Relaxed crystal structures

Sr3Cu2O4Br2 (I4/mmm), relaxed in rev-vdW-DF2:
{"group": "I4/mmm", "cell": {"a": 3.96, "c": 24.284}, "sites": [["Sr", "2a", 0, 0, 0], ["Sr", "4e", 0, 0, 0.1395], ["Cu", "4e", 0, 0, 0.4306], ["O", "8g", 0, 0.5, 0.0709], ["Br", "4e", 0, 0, 0.3022]]}

Sr2CuO3 (Immm), relaxed in rev-vdW-DF2:
{"group": "Immm", "cell": {"a": 3.505, "b": 3.945, "c": 12.603}, "sites": [["Sr", "4i", 0, 0, 0.353], ["Cu", "2a", 0, 0, 0], ["O", "4i", 0, 0, 0.155], ["O", "2d", 0, 0.5, 0]]}

SrCuO2 (Cmcm), relaxed in rev-vdW-DF2:
{"group": "Cmcm", "cell": {"a": 3.585, "b": 16.215, "c": 3.947}, "sites": [["Sr", "4c", 0, 0.3324, 0.25], ["Cu", "4c", 0, 0.0625, 0.25], ["O", "4c", 0, 0.1799, 0.25], ["O", "4c", 0, 0.9453, 0.25]]}

SrCu2O3 (Cmmm), relaxed in rev-vdW-DF2:
{"group": "Cmmm", "cell": {"a": 3.963, "b": 11.519, "c": 3.498}, "sites": [["Sr", "2c", 0.5, 0, 0.5], ["Cu", "4i", 0, 0.1652, 0], ["O", "2a", 0, 0, 0], ["O", "4i", 0, 0.3299, 0]]}

Sr2Cu3O5 (Immm), relaxed in rev-vdW-DF2:
{"group": "Immm", "cell": {"a": 3.58, "b": 3.937, "c": 20.074}, "sites": [["Sr", "4j", 0.5, 0, 0.1836], ["Cu", "2a", 0, 0, 0], ["Cu", "4j", 0, 0.5, 0.0972], ["O", "2d", 0, 0.5, 0], ["O", "4i", 0, 0, 0.0932], ["O", "4j", 0, 0.5, 0.1929]]}

Sr2Cu3O5 (Cmmm), relaxed in rev-vdW-DF2:
{"group": "Cmmm", "cell": {"a": 3.927, "b": 19.516, "c": 3.461}, "sites": [["Sr", "4j", 0.5, 0.1011, 0.5], ["Cu", "2a", 0, 0, 0], ["Cu", "4i", 0, 0.1991, 0], ["O", "2b", 0.5, 0, 0], ["O", "4i", 0, 0.1018, 0], ["O", "4i", 0, 0.2969, 0]]}

SrCu2O3 (Pmmm), relaxed in rev-vdW-DF2:
{"group": "Pmmm", "cell": {"a": 3.453, "b": 3.92, "c": 11.687}, "sites": [["Sr", "2s", 0.5, 0, 0.3312], ["Cu", "1a", 0, 0, 0], ["Cu", "2r", 0, 0.5, 0.1675], ["Cu", "1g", 0, 0.5, 0.5], ["O", "1e", 0, 0.5, 0], ["O", "2q", 0, 0, 0.1599], ["O", "2r", 0, 0.5, 0.3321], ["O", "1c", 0, 0, 0.5]]}

SrCu3O4 (Pmmm), relaxed in rev-vdW-DF2:
{"group": "Pmmm", "cell": {"a": 3.482, "b": 3.916, "c": 7.751}, "sites": [["Sr", "1d", 0.5, 0, 0.5], ["Cu", "1a", 0, 0, 0], ["Cu", "2r", 0, 0.5, 0.2515], ["O", "1e", 0, 0.5, 0], ["O", "2q", 0, 0, 0.2426], ["O", "1g", 0, 0.5, 0.5]]}

SrCu2O3 (Pmmm), relaxed in r2SCAN:
{"group": "Pmmm", "cell": {"a": 3.477, "b": 3.901, "c": 11.595}, "sites": [["Sr", "2s", 0.5, 0, 0.3301], ["Cu", "1a", 0, 0, 0], ["Cu", "2r", 0, 0.5, 0.1664], ["Cu", "1g", 0, 0.5, 0.5], ["O", "1e", 0, 0.5, 0], ["O", "2q", 0, 0, 0.1626], ["O", "2r", 0, 0.5, 0.3323], ["O", "1c", 0, 0, 0.5]]}
